Relaxed point defects in AsPO5 (P212121)

Each is one defect in a periodic cell, named by the atoms that it adds and removes. Nearby atoms may have rearranged, and its site needn't be the most stable one. Unless it was free, the lattice is the bulk crystal's, which may come from another functional.

O in place of one As atom (As15O81P16, charge -1, atomic moments summing to 1.7 μB), loosely relaxed in r2SCAN:
112
Lattice="0 8.1826 -8.4712 0 8.1826 8.4712 9.0967 8.1826 0" pbc="T T T"
O 3.152 12.213 -6.872
P 7.329 16.149 -6.702
O 1.377 10.654 -6.553
O 5.355 13.158 -6.398
O 7.787 14.687 -6.402
O 8.295 17.229 -6.388
P 1.803 12.005 -6.139
P 6.325 12.04 -6.049
O 1.498 7.981 -5.886
O 0.561 9.811 -4.657
O 4.061 10.784 -4.602
O 2.049 12.249 -4.59
O 6.59 12.247 -4.535
O 8.871 19.134 -4.444
O 4.271 8.216 -3.964
O 6.476 17.793 -3.967
O 6.366 9.663 -3.91
O 4.364 16.391 -3.917
O 1.68 9.686 -3.773
O 8.792 16.113 -3.848
As 7.351 11.03 -3.381
As 2.798 11.11 -3.41
As 7.37 19.152 -3.315
O 3.81 12.432 -2.707
O 8.322 12.41 -2.671
O 8.294 20.576 -2.59
P 4.01 8.431 -2.455
P 8.575 16.499 -2.438
P 4.044 16.607 -2.418
O 3.501 9.87 -2.192
O 0.992 5.769 -2.103
O 3 7.348 -2.105
O 8.087 9.868 -2.141
O 6.078 11.441 -2.111
O 1.561 11.513 -2.104
O 0.949 13.986 -2.097
O 5.528 13.958 -2.054
O 2.998 15.527 -2.133
O 8.118 17.984 -2.149
O 6.052 19.579 -2.13
O 7.54 15.471 -1.95
P 0.501 4.338 -1.818
P 0.492 12.547 -1.781
P 5.051 12.523 -1.798
O 5.295 8.318 -1.632
O 0.746 8.316 -1.529
O 5.289 16.49 -1.535
As 1.699 6.949 -0.852
As 6.277 6.936 -0.881
As 1.725 15.13 -0.855
As 6.267 15.106 -0.786
O 0.196 4.119 -0.324
O 2.654 5.574 -0.288
O 0.223 12.322 -0.278
O 4.719 12.275 -0.309
O 2.668 13.73 -0.314
O 7.219 21.905 -0.323
O 7.169 13.697 -0.199
O 7.006 8.135 0.24
O 0.357 6.727 0.289
O 4.925 6.745 0.251
O 2.468 8.169 0.315
O 0.394 14.918 0.293
O 4.922 14.894 0.333
O 2.523 16.33 0.259
O 6.984 16.334 0.381
As 4.013 5.375 0.85
As 3.989 13.503 0.867
As 8.571 13.502 0.878
As 8.538 21.73 0.864
O 3.032 12.124 1.573
O 7.64 12.109 1.61
O 7.61 20.319 1.587
P 2.775 7.96 1.813
P 2.776 16.107 1.779
P 7.332 16.099 1.863
O 0.812 4.986 2.066
O 3.303 6.547 2.106
O 3.771 9.066 2.148
O 1.264 10.599 2.137
O 5.841 10.578 2.128
O 0.748 13.127 2.114
O 5.319 13.077 2.112
O 3.288 14.662 2.106
O 7.837 14.673 2.145
O 3.866 17.158 2.068
O 8.353 17.202 2.145
O 5.832 18.785 2.139
P 1.757 12.033 2.428
P 6.353 11.998 2.432
O 6.006 8.036 2.599
O 1.5 8.051 2.667
O 6.082 16.21 2.745
As 0.54 9.432 3.383
As 5.114 9.41 3.367
As 5.067 17.604 3.36
O 2.074 12.241 3.926
O 6.686 12.191 3.935
O 8.68 18.996 3.932
O 4.187 10.808 3.956
O 1.88 9.643 4.529
O 8.886 16.403 4.542
As 2.829 11.022 5.086
O 3.779 12.411 5.801
P 8.584 16.617 6.044
O 3.552 9.863 6.336
O 1.526 11.435 6.324
O 5.555 13.942 6.336
O 7.557 15.524 6.331
P 5.053 12.518 6.652
O 0.754 8.333 6.899
O 4.763 12.328 8.149

O in place of one As atom (As15O81P16, charge -3), loosely relaxed in r2SCAN:
112
Lattice="0 8.1826 -8.4712 0 8.1826 8.4712 9.0967 8.1826 0" pbc="T T T"
O 3.207 12.224 -6.865
O 1.365 10.699 -6.823
P 7.321 16.199 -6.673
O 5.386 13.163 -6.422
O 7.757 14.703 -6.395
O 8.187 17.304 -6.358
P 6.337 12.039 -6.058
O 1.69 8.06 -5.693
O 0.593 9.898 -4.682
O 2.03 12.182 -4.673
O 4.04 10.729 -4.643
O 6.584 12.248 -4.54
O 8.847 19.206 -4.473
O 4.291 8.197 -3.958
O 6.455 17.777 -3.975
O 6.36 9.667 -3.915
O 4.335 16.392 -3.917
O 8.819 15.957 -3.844
O 1.56 9.738 -3.642
As 2.757 11.074 -3.457
As 7.343 11.03 -3.39
As 7.417 19.122 -3.356
O 3.835 12.406 -2.789
O 8.329 12.415 -2.707
P 4.016 8.43 -2.456
P 8.595 16.435 -2.5
O 8.297 20.579 -2.547
P 4.04 16.613 -2.416
O 3.518 9.865 -2.191
O 8.125 17.929 -2.193
O 6.07 19.571 -2.155
O 1.017 5.751 -2.125
O 3.022 7.337 -2.09
O 8.089 9.883 -2.144
O 6.09 11.445 -2.113
O 1.609 11.611 -2.074
O 5.521 13.949 -2.074
O 0.908 14.048 -2.058
O 2.98 15.553 -2.124
O 7.536 15.44 -1.93
P 0.502 4.336 -1.843
P 5.035 12.517 -1.835
P 0.494 12.586 -1.758
O 5.307 8.318 -1.637
O 0.744 8.295 -1.527
O 5.287 16.494 -1.546
As 1.689 6.944 -0.866
As 6.289 6.947 -0.868
As 6.278 15.096 -0.79
As 1.735 15.158 -0.802
O 0.171 4.107 -0.365
O 4.687 12.261 -0.352
O 2.676 13.728 -0.352
O 2.638 5.57 -0.28
O 7.228 21.915 -0.318
O 0.236 12.362 -0.247
O 7.153 13.677 -0.18
O 4.905 6.744 0.225
O 6.992 8.142 0.242
O 0.333 6.711 0.254
O 2.447 8.163 0.32
O 4.932 14.882 0.301
O 2.545 16.307 0.305
O 0.411 14.947 0.352
O 6.98 16.324 0.406
As 4.016 5.371 0.839
As 3.985 13.502 0.845
As 8.579 13.476 0.868
As 8.535 21.771 0.895
O 3.019 12.099 1.54
O 7.649 12.09 1.608
O 7.63 20.324 1.593
P 2.77 7.956 1.813
P 2.788 16.09 1.86
P 7.354 16.076 1.874
O 0.842 5.003 2.014
O 4.003 17.087 1.99
O 3.316 6.554 2.105
O 3.739 9.08 2.148
O 1.26 10.596 2.139
O 5.8 10.579 2.107
O 0.746 13.127 2.14
O 5.332 13.062 2.063
O 3.309 14.595 2.077
O 7.868 14.654 2.148
O 8.376 17.187 2.141
O 5.866 18.78 2.135
P 1.791 3.77 2.226
P 1.763 12.034 2.418
P 6.352 11.982 2.417
O 5.939 7.996 2.578
O 1.499 8.037 2.677
O 6.145 16.178 2.802
As 5.067 17.573 3.337
As 0.546 9.43 3.385
As 5.12 9.392 3.352
O 4.186 10.797 3.947
O 2.093 12.237 3.916
O 6.647 12.188 3.92
O 8.675 18.988 3.924
O 1.883 9.646 4.528
O 8.902 16.409 4.561
As 2.845 11.024 5.077
O 3.798 12.415 5.79
P 8.594 16.631 6.063
O 3.555 9.877 6.337
O 1.529 11.431 6.303
O 5.585 13.941 6.326
O 7.565 15.54 6.333
P 5.085 12.514 6.633
O 0.749 8.366 6.936
O 4.78 12.33 8.128

O in place of one As atom (As15O81P16, charge -2, atomic moments summing to 0.9 μB), loosely relaxed in r2SCAN:
112
Lattice="0 8.1826 -8.4712 0 8.1826 8.4712 9.0967 8.1826 0" pbc="T T T"
O 3.154 12.216 -6.877
P 7.321 16.204 -6.68
O 1.378 10.664 -6.567
O 5.349 13.157 -6.4
O 7.763 14.711 -6.401
O 8.189 17.314 -6.373
P 1.8 12.006 -6.147
P 6.322 12.043 -6.05
O 1.622 7.98 -5.725
O 0.564 9.801 -4.689
O 4.054 10.771 -4.609
O 2.048 12.253 -4.597
O 6.584 12.249 -4.535
O 8.871 19.13 -4.448
O 4.283 8.208 -3.958
O 6.464 17.795 -3.959
O 6.359 9.662 -3.923
O 8.766 16.136 -3.853
O 4.348 16.395 -3.911
O 1.667 9.693 -3.765
As 7.343 11.023 -3.388
As 2.786 11.104 -3.42
As 7.377 19.152 -3.329
O 3.813 12.428 -2.724
O 8.32 12.406 -2.677
O 8.301 20.583 -2.598
P 4.008 8.431 -2.458
P 8.57 16.509 -2.442
P 4.043 16.612 -2.411
O 3.493 9.868 -2.195
O 0.988 5.769 -2.114
O 2.999 7.347 -2.104
O 8.087 9.873 -2.144
O 6.076 11.434 -2.119
O 1.563 11.534 -2.1
O 0.944 14.008 -2.078
O 5.536 13.951 -2.07
O 2.997 15.541 -2.114
O 8.109 17.991 -2.14
O 6.058 19.593 -2.137
O 7.548 15.468 -1.946
P 0.501 4.338 -1.829
P 5.049 12.52 -1.81
P 0.491 12.567 -1.773
O 5.288 8.324 -1.628
O 0.746 8.318 -1.536
O 5.3 16.493 -1.545
As 1.696 6.948 -0.86
As 6.28 6.951 -0.865
As 1.742 15.144 -0.807
As 6.273 15.1 -0.792
O 0.204 4.114 -0.334
O 2.645 5.572 -0.293
O 0.211 12.341 -0.273
O 4.721 12.27 -0.324
O 2.677 13.717 -0.331
O 7.214 21.911 -0.321
O 7.178 13.687 -0.211
O 4.908 6.747 0.244
O 6.984 8.148 0.241
O 0.353 6.722 0.276
O 2.455 8.169 0.313
O 0.393 14.931 0.315
O 4.942 14.882 0.313
O 2.539 16.292 0.313
O 6.995 16.325 0.382
As 4.009 5.377 0.844
As 3.993 13.503 0.864
As 8.574 13.492 0.87
As 8.525 21.764 0.886
O 3.031 12.098 1.555
O 7.652 12.093 1.6
O 7.609 20.331 1.592
P 2.765 7.959 1.811
P 2.764 16.068 1.871
P 7.342 16.087 1.863
O 3.928 17.117 2.037
O 0.817 4.996 2.056
O 3.292 6.545 2.102
O 1.259 10.594 2.137
O 5.808 10.578 2.116
O 0.748 13.123 2.116
O 5.343 13.066 2.087
O 3.333 14.597 2.098
O 7.85 14.661 2.14
O 8.361 17.194 2.143
O 5.838 18.787 2.136
O 3.746 9.071 2.151
P 1.763 12.031 2.417
P 6.36 11.979 2.415
O 5.954 8.003 2.598
O 1.492 8.043 2.669
O 6.112 16.193 2.763
As 5.054 17.586 3.34
As 0.541 9.432 3.385
As 5.118 9.394 3.358
O 2.082 12.235 3.917
O 6.689 12.182 3.92
O 8.676 18.994 3.929
O 4.19 10.799 3.953
O 1.88 9.643 4.532
O 8.893 16.405 4.552
As 2.838 11.022 5.078
O 3.785 12.417 5.792
P 8.592 16.62 6.057
O 3.555 9.872 6.34
O 1.529 11.439 6.313
O 5.556 13.954 6.338
O 7.557 15.533 6.334
P 5.059 12.528 6.646
O 0.755 8.343 6.917
O 4.761 12.33 8.141

O in place of one P atom (As16O81P15, charge +1), loosely relaxed in r2SCAN:
112
Lattice="0 8.1826 -8.4712 0 8.1826 8.4712 9.0967 8.1826 0" pbc="T T T"
O 3.004 12.1 -6.996
P 7.31 16.073 -6.643
O 5.267 13.023 -6.398
O 7.774 14.624 -6.375
O 8.402 17.127 -6.373
O 1.328 10.541 -6.268
P 1.79 12.008 -6.065
P 6.33 11.975 -6.091
O 6.1 16.216 -5.722
O 1.609 8.093 -5.614
As 0.457 9.419 -5.095
O 4.173 10.805 -4.691
O 6.631 12.228 -4.593
O 2.182 12.278 -4.59
O 8.652 19.013 -4.571
O 4.34 8.214 -3.942
O 6.405 9.66 -3.877
O 4.342 16.395 -3.871
O 8.828 16.424 -3.893
O 6.403 17.849 -3.867
O 1.803 9.652 -3.78
As 7.406 11.046 -3.41
As 3.062 11.148 -3.444
As 7.357 19.244 -3.354
O 1.477 10.736 -2.757
O 8.35 12.445 -2.718
O 8.245 20.863 -2.712
O 3.779 12.503 -2.623
P 4.084 8.466 -2.432
P 4.022 16.642 -2.376
P 8.553 16.663 -2.38
O 3.762 9.959 -2.217
O 6.097 11.511 -2.167
O 0.868 14.025 -2.163
O 0.967 5.833 -2.101
O 2.98 7.473 -2.102
O 8.133 9.907 -2.14
O 5.526 14.025 -2.07
O 7.512 15.603 -2.066
O 8.117 18.127 -2.11
O 6.09 19.671 -2.115
O 2.993 15.552 -2.048
P 0.509 4.381 -1.836
P 5.102 12.581 -1.778
O 0.383 12.669 -1.846
O 5.32 8.327 -1.546
O 0.721 8.352 -1.524
O 5.271 16.544 -1.484
As 6.258 6.944 -0.851
As 1.717 6.975 -0.84
As 1.709 15.133 -0.79
As 6.254 15.163 -0.803
O 2.691 5.584 -0.365
O 0.2 12.284 -0.433
O 0.194 4.133 -0.339
O 4.772 12.321 -0.302
O 2.64 13.725 -0.298
O 7.214 13.76 -0.306
O 7.2 21.907 -0.348
O 0.414 6.71 0.34
O 4.961 6.71 0.34
O 7.005 8.141 0.339
O 2.478 8.16 0.345
O 0.359 14.903 0.322
O 4.92 14.909 0.351
O 2.411 16.343 0.4
O 7.02 16.34 0.364
As 3.99 5.318 0.824
As 8.546 13.499 0.848
As 8.503 21.695 0.814
As 3.982 13.508 0.876
O 3.047 12.098 1.542
O 7.567 12.121 1.549
O 7.582 20.274 1.492
P 2.797 7.901 1.839
P 7.374 16.076 1.845
P 2.796 16.103 1.877
O 0.732 13.029 2.004
O 0.724 4.868 2.109
O 3.252 6.443 2.091
O 1.323 10.526 2.13
O 5.272 13.089 2.121
O 3.216 14.641 2.133
O 7.831 14.632 2.113
O 3.897 17.134 2.11
O 8.411 17.15 2.133
O 5.908 18.691 2.118
O 3.853 8.959 2.153
O 5.861 10.566 2.179
P 1.77 11.978 2.391
P 6.317 12.02 2.435
O 1.551 8.006 2.73
O 6.133 16.162 2.75
As 0.571 9.398 3.396
As 5.098 9.421 3.425
As 5.171 17.55 3.362
O 4.126 10.807 3.911
O 2.043 12.238 3.889
O 6.615 12.278 3.941
O 8.697 18.98 3.882
O 1.861 9.643 4.582
O 8.882 16.394 4.562
As 2.812 11.043 5.079
O 3.788 12.436 5.75
P 8.583 16.632 6.062
O 1.546 11.491 6.327
O 3.548 9.906 6.351
O 5.493 14.004 6.367
O 7.541 15.572 6.385
P 5.033 12.555 6.635
O 0.754 8.323 6.926
O 4.73 12.305 8.128

O in place of one P atom (As16O81P15, charge -1), loosely relaxed in r2SCAN:
112
Lattice="0 8.1826 -8.4712 0 8.1826 8.4712 9.0967 8.1826 0" pbc="T T T"
O 3.008 12.119 -6.923
P 7.323 16.1 -6.625
O 1.289 10.556 -6.352
O 5.272 13.061 -6.371
O 7.787 14.647 -6.349
O 8.357 17.168 -6.309
P 6.317 11.993 -6.069
P 1.749 11.998 -6.043
O 1.498 8.01 -5.79
O 6.059 16.204 -5.761
As 0.564 9.428 -5.057
O 2.053 12.228 -4.556
O 6.631 12.242 -4.573
O 4.149 10.803 -4.549
O 8.727 19.004 -4.549
O 1.945 9.594 -3.976
O 4.387 8.156 -3.909
O 6.428 9.65 -3.9
O 4.359 16.416 -3.889
O 8.902 16.413 -3.88
O 6.465 17.862 -3.946
As 2.818 11.033 -3.351
As 7.379 11.049 -3.391
As 7.393 19.299 -3.387
O 8.036 20.818 -2.864
O 3.872 12.481 -2.783
O 8.354 12.451 -2.722
P 4.08 8.411 -2.412
P 4.036 16.648 -2.396
P 8.597 16.688 -2.387
O 3.711 9.862 -2.16
O 5.967 19.563 -2.152
O 0.978 5.82 -2.1
O 3.012 7.369 -2.088
O 8.123 9.906 -2.132
O 6.134 11.505 -2.136
O 5.563 14.03 -2.111
O 0.892 14.061 -2.074
O 2.997 15.573 -2.087
O 7.558 15.609 -2.069
O 8.132 18.126 -2.122
O 1.771 11.222 -2
P 5.075 12.58 -1.87
P 0.506 4.375 -1.838
O 0.514 12.687 -1.702
O 5.332 8.281 -1.529
O 0.765 8.361 -1.518
O 5.294 16.554 -1.522
As 6.273 6.912 -0.838
As 1.719 6.966 -0.838
As 1.719 15.161 -0.802
As 6.273 15.16 -0.844
O 4.746 12.332 -0.375
O 0.198 4.132 -0.343
O 2.662 5.565 -0.311
O 0.32 12.341 -0.277
O 2.661 13.755 -0.34
O 7.226 13.762 -0.323
O 7.241 21.903 -0.315
O 0.398 6.723 0.328
O 4.957 6.691 0.342
O 7.026 8.125 0.343
O 2.486 8.151 0.344
O 4.938 14.918 0.305
O 7.021 16.348 0.347
O 2.488 16.356 0.339
O 0.403 14.938 0.368
As 3.988 13.511 0.805
As 8.54 13.506 0.843
As 3.981 5.311 0.855
As 8.544 21.722 0.862
O 3.014 12.12 1.513
O 7.557 12.104 1.495
O 7.576 20.294 1.529
P 2.786 7.913 1.843
P 2.775 16.096 1.843
P 7.329 16.096 1.84
O 5.258 13.078 2.023
O 0.711 4.89 2.093
O 3.25 6.465 2.112
O 5.805 10.545 2.079
O 1.299 10.554 2.136
O 0.719 13.073 2.114
O 3.241 14.644 2.082
O 7.793 14.647 2.101
O 5.851 18.728 2.142
O 3.816 8.984 2.166
O 3.819 17.158 2.16
O 8.375 17.163 2.151
P 1.769 12.003 2.398
P 6.284 11.992 2.35
O 1.52 8.02 2.71
O 6.076 16.209 2.712
As 0.555 9.414 3.398
As 5.118 9.433 3.404
As 5.095 17.595 3.415
O 6.526 12.22 3.834
O 4.145 10.815 3.917
O 2.075 12.242 3.895
O 8.699 18.991 3.913
O 1.875 9.651 4.559
O 8.893 16.4 4.576
As 2.825 11.05 5.081
O 3.744 12.452 5.79
P 8.584 16.637 6.074
O 3.543 9.904 6.346
O 1.527 11.471 6.318
O 5.514 13.949 6.396
O 7.559 15.561 6.394
P 5.023 12.505 6.655
O 0.753 8.362 6.943
O 4.717 12.291 8.161

O in place of one P atom (As16O81P15, charge -3), loosely relaxed in r2SCAN:
112
Lattice="0 8.1826 -8.4712 0 8.1826 8.4712 9.0967 8.1826 0" pbc="T T T"
O 3.003 12.104 -6.979
P 7.329 16.091 -6.623
O 1.27 10.557 -6.407
O 5.256 13.075 -6.353
O 7.82 14.664 -6.312
O 8.333 17.187 -6.32
P 1.751 11.988 -6.078
P 6.296 12.003 -6.03
O 1.468 7.991 -5.852
O 6.055 16.195 -5.766
As 0.574 9.42 -5.085
As 5.054 9.419 -5.039
O 2.085 12.234 -4.628
O 8.755 18.995 -4.57
O 4.135 10.794 -4.504
O 6.586 12.233 -4.525
O 1.988 9.544 -4.082
O 6.498 17.867 -3.988
O 4.397 8.116 -3.914
O 6.418 9.635 -3.903
O 4.394 16.437 -3.891
O 8.904 16.397 -3.899
As 7.351 11.03 -3.363
As 7.418 19.326 -3.415
As 2.736 11.017 -3.307
O 3.903 12.493 -2.793
O 8.357 12.44 -2.718
P 4.109 8.386 -2.41
P 4.083 16.665 -2.394
P 8.614 16.684 -2.408
O 0.992 5.803 -2.117
O 3.05 7.328 -2.074
O 3.747 9.812 -2.141
O 8.08 9.886 -2.111
O 1.663 11.27 -2.128
O 6.149 11.505 -2.093
O 5.595 14.036 -2.114
O 1.143 14.105 -2.143
O 3.079 15.597 -2.061
O 7.6 15.584 -2.065
O 8.125 18.099 -2.138
O 5.93 19.506 -2.149
P 5.072 12.588 -1.871
P 0.511 4.364 -1.843
O 5.389 8.233 -1.565
O 0.798 8.348 -1.557
O 0.114 12.983 -1.509
O 5.359 16.585 -1.541
As 1.729 6.96 -0.853
As 1.703 15.124 -0.86
As 6.294 15.167 -0.85
As 6.29 6.874 -0.823
O 0.199 4.129 -0.351
O 4.756 12.346 -0.373
O 2.641 5.556 -0.305
O 2.677 13.756 -0.294
O 7.234 13.764 -0.322
O 0.318 12.374 -0.197
O 7.15 21.878 -0.178
O 0.391 6.726 0.301
O 4.911 6.7 0.316
O 2.475 8.15 0.344
O 4.96 14.941 0.29
O 0.381 14.951 0.337
O 2.503 16.335 0.316
O 7.048 16.357 0.344
O 7.006 8.114 0.354
As 3.976 5.307 0.848
As 3.993 13.532 0.8
As 8.545 13.506 0.836
As 8.576 21.709 0.885
O 7.551 12.091 1.463
O 3.024 12.13 1.558
O 7.577 20.298 1.628
P 2.773 7.908 1.842
P 2.766 16.093 1.813
P 7.324 16.102 1.843
O 5.761 10.533 2.003
O 5.273 13.092 1.98
O 0.71 4.893 2.059
O 3.226 6.458 2.111
O 3.279 14.665 2.1
O 7.796 14.654 2.099
O 3.807 8.966 2.174
O 1.286 10.578 2.166
O 0.745 13.115 2.204
O 3.795 17.17 2.155
O 8.365 17.171 2.173
O 5.815 18.744 2.165
P 6.264 11.97 2.299
P 1.777 12.023 2.432
O 1.505 8.029 2.704
O 6.062 16.221 2.692
As 0.549 9.422 3.421
As 5.141 9.444 3.39
O 6.465 12.171 3.768
O 4.139 10.806 3.902
O 2.089 12.238 3.937
O 8.688 18.988 3.95
O 1.884 9.646 4.565
O 8.895 16.408 4.598
As 2.842 11.044 5.088
O 7.942 12.632 5.55
O 3.745 12.447 5.805
P 8.61 16.631 6.11
O 3.564 9.913 6.347
O 1.53 11.455 6.325
O 5.535 13.914 6.403
O 7.635 15.512 6.451
P 5.037 12.475 6.663
O 0.776 8.446 6.97
O 4.716 12.278 8.17

O in place of one P atom (As16O81P15, charge -5), loosely relaxed in r2SCAN:
112
Lattice="0 8.1826 -8.4712 0 8.1826 8.4712 9.0967 8.1826 0" pbc="T T T"
O 3.031 12.142 -6.911
P 7.315 16.112 -6.658
O 1.279 10.593 -6.402
O 5.275 13.11 -6.295
O 7.736 14.68 -6.276
O 8.329 17.198 -6.345
P 1.76 12.012 -6.042
P 6.31 12.021 -5.977
O 1.49 8.02 -5.866
As 0.577 9.41 -5.109
As 5.025 9.433 -5.068
O 2.058 12.241 -4.582
O 8.745 18.959 -4.568
O 4.084 10.784 -4.492
O 6.58 12.192 -4.472
O 1.961 9.53 -4.066
O 4.37 8.091 -3.958
O 8.903 16.342 -3.952
O 4.365 16.429 -3.957
O 6.487 17.883 -4.002
O 6.35 9.598 -3.912
As 7.394 10.889 -3.325
As 2.698 10.986 -3.271
As 7.453 19.297 -3.349
O 3.898 12.418 -2.735
O 8.364 12.353 -2.669
O 8.072 20.629 -2.678
P 8.622 16.579 -2.454
P 4.095 8.334 -2.45
P 4.071 16.571 -2.433
O 3.69 9.746 -2.151
O 8.171 9.757 -2.219
O 1.015 5.711 -2.103
O 3.055 7.245 -2.129
O 1.616 11.244 -2.098
O 6.152 11.406 -2.053
O 5.626 13.938 -2.125
O 7.644 15.442 -2.12
O 3.132 15.488 -2.075
O 8.093 17.952 -2.13
O 5.877 19.429 -2.11
P 0.511 4.281 -1.802
P 5.091 12.501 -1.839
O 5.413 16.515 -1.662
O 5.348 8.194 -1.587
O 0.824 8.262 -1.625
O 0.554 13.388 -1.291
As 1.462 15.016 -0.959
As 1.753 6.904 -0.882
As 6.343 6.864 -0.889
As 6.306 15.112 -0.905
O 2.694 13.77 -0.351
O 0.216 4.095 -0.298
O 2.669 5.531 -0.279
O 4.774 12.32 -0.333
O 7.25 13.726 -0.316
O 0.412 12.523 -0.168
O 7.203 21.889 -0.197
O 0.412 6.708 0.273
O 4.956 6.687 0.296
O 2.503 8.133 0.284
O 7.014 8.118 0.318
O 5.001 14.941 0.262
O 2.543 16.323 0.28
O 7.07 16.333 0.252
O 0.401 15.006 0.551
As 8.555 13.509 0.849
As 3.972 13.58 0.784
As 4.02 5.326 0.876
As 8.579 21.75 0.939
O 7.564 12.127 1.528
O 3.004 12.193 1.613
O 7.571 20.322 1.644
P 2.766 16.126 1.746
P 2.783 7.946 1.797
P 7.333 16.141 1.765
O 5.758 10.603 2.044
O 5.268 13.14 1.998
O 8.378 17.226 2.022
O 0.732 4.928 2.079
O 3.261 6.509 2.103
O 3.795 9.03 2.117
O 3.301 14.709 2.095
O 7.819 14.7 2.066
O 3.795 17.211 2.13
O 1.303 10.606 2.168
O 5.795 18.782 2.169
O 0.702 13.127 2.317
P 6.264 12.038 2.358
P 1.76 12.055 2.482
O 1.504 8.065 2.628
O 6.028 8.073 2.649
O 6.071 16.264 2.606
As 0.502 9.436 3.372
As 5.126 9.472 3.381
O 6.493 12.237 3.824
O 4.11 10.809 3.923
O 8.637 19.013 3.858
O 2.066 12.209 4
O 8.722 16.477 4.391
O 1.819 9.621 4.574
As 2.815 10.982 5.13
O 0.787 6.923 5.763
O 3.711 12.389 5.875
P 8.838 16.344 6.016
O 3.554 9.823 6.337
O 7.556 15.481 6.348
O 1.534 11.371 6.396
O 5.533 13.846 6.406
P 5.026 12.42 6.699
O 0.623 8.541 7.297
O 4.735 12.266 8.224

O in place of one P atom (As16O81P15, charge -2, atomic moments summing to 0.9 μB), loosely relaxed in r2SCAN:
112
Lattice="0 8.1826 -8.4712 0 8.1826 8.4712 9.0967 8.1826 0" pbc="T T T"
O 3.022 12.125 -6.917
P 7.348 16.088 -6.63
O 1.256 10.584 -6.352
O 5.266 13.097 -6.367
O 7.846 14.658 -6.376
O 8.341 17.2 -6.291
P 1.759 12.012 -6.039
P 6.282 12.006 -6.031
O 1.469 7.997 -5.824
O 6.075 16.205 -5.767
As 0.572 9.421 -5.065
O 4.117 10.796 -4.558
O 2.053 12.233 -4.558
O 6.572 12.233 -4.529
O 8.758 19.02 -4.471
O 1.957 9.576 -4.019
O 4.373 8.135 -3.922
O 6.397 9.646 -3.92
O 8.895 16.409 -3.883
O 4.397 16.453 -3.893
O 6.478 17.851 -3.946
As 7.356 11.026 -3.373
As 2.798 11.031 -3.338
As 7.394 19.24 -3.348
O 3.903 12.477 -2.79
O 8.355 12.444 -2.711
O 8.07 20.761 -2.564
P 4.092 8.405 -2.422
O 1.107 14.373 -2.408
P 4.129 16.702 -2.383
P 8.616 16.653 -2.384
O 3.723 9.846 -2.168
O 5.967 19.585 -2.164
O 0.992 5.816 -2.101
O 3.045 7.35 -2.063
O 8.073 9.905 -2.126
O 6.143 11.496 -2.102
O 5.6 14.026 -2.109
O 8.105 18.071 -2.089
O 1.769 11.212 -2.014
O 7.622 15.547 -2.042
O 3.176 15.628 -2.002
P 5.084 12.582 -1.862
P 0.507 4.373 -1.835
O 0.118 12.503 -1.699
O 5.364 8.293 -1.562
O 5.425 16.609 -1.553
O 0.804 8.358 -1.545
As 1.689 15.074 -0.997
As 6.279 6.938 -0.833
As 1.729 6.964 -0.834
As 6.289 15.156 -0.834
O 4.768 12.337 -0.363
O 2.641 13.702 -0.354
O 0.2 4.138 -0.337
O 2.636 5.559 -0.282
O 7.216 13.752 -0.281
O 8.958 20.221 -0.336
O 7.098 21.89 -0.244
O 0.343 14.81 0.188
O 0.385 6.741 0.309
O 4.902 6.732 0.3
O 4.935 14.93 0.29
O 2.437 16.275 0.311
O 7.02 8.148 0.351
O 2.475 8.161 0.353
O 7.044 16.346 0.353
As 3.964 13.519 0.783
As 8.521 21.635 0.775
As 3.982 5.334 0.857
As 8.553 13.52 0.854
O 3.056 12.088 1.526
O 7.596 12.124 1.554
O 7.561 20.302 1.627
P 2.784 7.926 1.85
P 2.74 16.065 1.788
P 7.332 16.105 1.851
O 0.754 13.045 2.014
O 5.288 13.092 2.048
O 0.744 4.925 2.083
O 3.253 6.483 2.123
O 1.304 10.54 2.143
O 5.844 10.579 2.12
O 3.242 14.627 2.086
O 7.815 14.665 2.124
O 3.783 17.137 2.134
O 5.798 18.752 2.142
O 3.826 8.996 2.159
O 8.368 17.176 2.175
P 1.784 11.989 2.374
P 6.316 12.028 2.405
O 1.525 8.035 2.721
O 6.06 16.216 2.691
As 0.553 9.425 3.426
As 5.132 9.441 3.393
As 5.053 17.592 3.398
O 4.166 10.836 3.91
O 2.068 12.245 3.878
O 6.615 12.255 3.901
O 8.689 19.001 3.929
O 1.896 9.662 4.567
O 8.897 16.428 4.597
As 2.839 11.065 5.071
O 3.753 12.48 5.766
P 8.624 16.646 6.113
O 3.611 9.955 6.337
O 1.543 11.481 6.319
O 5.526 13.968 6.37
O 7.604 15.547 6.432
P 5.022 12.538 6.644
O 0.756 8.496 7.017
O 4.702 12.308 8.143
